Relaxed crystal structures

Rb2AgCrCl6 (P-3m1), relaxed in r2SCAN+rVV10:
{"group": "P-3m1", "cell": {"a": 6.927, "c": 6.401}, "sites": [["Rb", "2d", "1/3", "2/3", 0.2764], ["Ag", "1a", 0, 0, 0], ["Cr", "1b", 0, 0, 0.5], ["Cl", "6i", 0.1627, 0.8373, 0.7102]]}

AgCrS2 (R3m), relaxed in r2SCAN+rVV10:
{"group": "R3m", "cell": {"a": 3.507, "c": 20.336}, "sites": [["Cr", "3a", 0, 0, 0], ["Ag", "3a", 0, 0, 0.1536], ["S", "3a", 0, 0, 0.2717], ["S", "3a", 0, 0, 0.7333]]}

AgCrO2 (R-3m), relaxed in r2SCAN+rVV10:
{"group": "R-3m", "cell": {"a": 2.956, "c": 18.628}, "sites": [["Ag", "3a", 0, 0, 0], ["Cr", "3b", 0, 0, 0.5], ["O", "6c", 0, 0, 0.1124]]}

AgCrP2S6 (P2/c), relaxed in r2SCAN+rVV10:
{"group": "P2/a", "cell": {"a": 5.877, "b": 10.599, "c": 6.764, "beta": 105.84}, "sites": [["Ag", "2e", 0.75, 0.4374, 0], ["Cr", "2e", 0.25, 0.9217, 0], ["P", "4g", 0.2971, 0.2464, 0.1695], ["S", "4g", 0.9826, 0.2304, 0.2375], ["S", "4g", 0.9915, 0.9232, 0.2282], ["S", "4g", 0.4819, 0.3967, 0.2847]]}

AgFeCrO5 (C2/c), relaxed in r2SCAN+rVV10:
{"group": "C2/c", "cell": {"a": 6.665, "b": 8.904, "c": 6.936, "beta": 112.11}, "sites": [["Ag", "4e", 0, 0.3212, 0.25], ["Fe", "4a", 0, 0, 0], ["Cr", "4e", 0, 0.6803, 0.25], ["O", "4e", 0, 0.0671, 0.25], ["O", "8f", 0.1147, 0.2079, 0.6291], ["O", "8f", 0.1845, 0.426, 0.9224]]}

AgFeCrF7 (Cc), relaxed in r2SCAN+rVV10:
{"group": "Cc", "cell": {"a": 20.405, "b": 4.958, "c": 5.293, "beta": 111.82}, "sites": [["Ag", "4a", 0.2503, 0.2641, 0.745], ["Fe", "4a", 0.0902, 0.2528, 0.1537], ["Cr", "4a", 0.8989, 0.2513, 0.888], ["F", "4a", -0.0066, 0.1238, 0.0528], ["F", "4a", 0.185, 0.365, 0.2705], ["F", "4a", 0.805, 0.3598, 0.7216], ["F", "4a", 0.0656, 0.5693, 0.3101], ["F", "4a", 0.1156, 0.0695, 0.5031], ["F", "4a", 0.9213, 0.5638, 0.1143], ["F", "4a", 0.8726, 0.0626, 0.155]]}

AgFeCrF7 (Cc), relaxed in r2SCAN+U:
{"group": "Cc", "cell": {"a": 20.657, "b": 5.012, "c": 5.353, "beta": 112.36}, "sites": [["Ag", "4a", 0.2503, 0.2655, 0.745], ["Fe", "4a", 0.0895, 0.2531, 0.1565], ["Cr", "4a", 0.8981, 0.2517, 0.8818], ["F", "4a", -0.0072, 0.1293, 0.0464], ["F", "4a", 0.184, 0.365, 0.2795], ["F", "4a", 0.8044, 0.3578, 0.716], ["F", "4a", 0.0656, 0.5635, 0.318], ["F", "4a", 0.1138, 0.0631, 0.4994], ["F", "4a", 0.9197, 0.5577, 0.1131], ["F", "4a", 0.8729, 0.0561, 0.144]]}

AgCoCrF7 (Cc), relaxed in r2SCAN+rVV10:
{"group": "Cc", "cell": {"a": 20.189, "b": 4.905, "c": 5.278, "beta": 111.79}, "sites": [["Ag", "4a", 0.2495, 0.2506, 0.745], ["Co", "4a", 0.0975, 0.2533, 0.1445], ["Cr", "4a", 0.9065, 0.2513, 0.8747], ["F", "4a", 0.0013, 0.122, 0.0438], ["F", "4a", 0.1937, 0.352, 0.2583], ["F", "4a", 0.8122, 0.3692, 0.7057], ["F", "4a", 0.0732, 0.5683, 0.2974], ["F", "4a", 0.125, 0.0687, 0.4969], ["F", "4a", 0.9297, 0.567, 0.1], ["F", "4a", 0.8785, 0.0641, 0.1402]]}

Ag2Fe2Cr3O13 (C2), relaxed in r2SCAN+rVV10:
{"group": "C2", "cell": {"a": 5.354, "b": 9.439, "c": 10.14, "beta": 95.78}, "sites": [["Ag", "4c", 0.1431, 0.03, 0.3527], ["Fe", "4c", 0.147, 0.6819, 0.1534], ["Cr", "2a", 0, -0.0349, 0], ["Cr", "4c", 0.6515, 0.86, 0.3206], ["O", "2a", 0, 0.619, 0], ["O", "4c", 0.2315, 0.8602, 0.055], ["O", "4c", 0.949, 0.0673, 0.1277], ["O", "4c", 0.8865, 0.7984, 0.2414], ["O", "4c", 0.5415, 0.0148, 0.2607], ["O", "4c", 0.4181, 0.7427, 0.3122], ["O", "4c", 0.7546, 0.8873, 0.4731]]}

AgFeCrF7 (Cc), relaxed in r2SCAN+rVV10:
{"group": "Cc", "cell": {"a": 20.926, "b": 4.929, "c": 5.292, "beta": 114.65}, "sites": [["Ag", "4a", 0.2505, 0.2483, 0.75], ["Fe", "4a", 0.0942, 0.2538, 0.1183], ["Cr", "4a", 0.9062, 0.2516, 0.8856], ["F", "4a", -0.0005, 0.1158, 0.0078], ["F", "4a", 0.1887, 0.3669, 0.2552], ["F", "4a", 0.8124, 0.3608, 0.7511], ["F", "4a", 0.0682, 0.5714, 0.2663], ["F", "4a", 0.1207, 0.0707, 0.4765], ["F", "4a", 0.9303, 0.5637, 0.7301], ["F", "4a", 0.88, 0.0636, 0.537]]}

AgFeCrF7 (Cmc21), relaxed in r2SCAN+rVV10:
{"group": "Cmc2_1", "cell": {"a": 3.838, "b": 25.823, "c": 5.4}, "sites": [["Ag", "4a", 0.5, 0.2075, 0.94], ["Fe", "4a", 0, 0.0507, -0.0259], ["Cr", "4a", 0, 0.1518, 0.4731], ["F", "4a", 0, 0.9887, 0.1714], ["F", "4a", 0, 0.0907, 0.2757], ["F", "4a", 0, 0.1135, 0.7793], ["F", "4a", 0, 0.2116, 0.6721], ["F", "4a", 0, 0.1944, 0.195], ["F", "4a", 0.5, 0.0511, -0.0272], ["F", "4a", 0.5, 0.1522, 0.4754]]}
